Relaxed crystal structures

Ag2HgSiTe3Se (P1), relaxed in r2SCAN+rVV10:
{"group": "P1", "cell": {"a": 6.391, "b": 6.165, "c": 7.354, "alpha": 65.37, "beta": 64.36, "gamma": 90.03}, "sites": [["Ag", "1a", 0, 0, 0], ["Ag", "1a", 0.779, 0.1191, 0.4216], ["Hg", "1a", 0.2635, 0.5956, 0.5245], ["Si", "1a", 0.4947, 0.4188, -0.0108], ["Se", "1a", 0.2057, 0.0662, 0.2238], ["Te", "1a", 0.6583, 0.541, 0.1989], ["Te", "1a", 0.3697, 0.7812, 0.7671], ["Te", "1a", 0.8256, 0.3008, 0.7215]]}

Zn5Te4Se (I-4), no spin, relaxed in r2SCAN+rVV10:
{"group": "I-4", "cell": {"a": 9.471, "c": 5.995}, "sites": [["Se", "2a", 0, 0, 0], ["Te", "8g", 0.2035, 0.3993, 0.0002], ["Zn", "8g", 0.0951, 0.1914, 0.2348], ["Zn", "2d", 0, 0.5, 0.75]]}
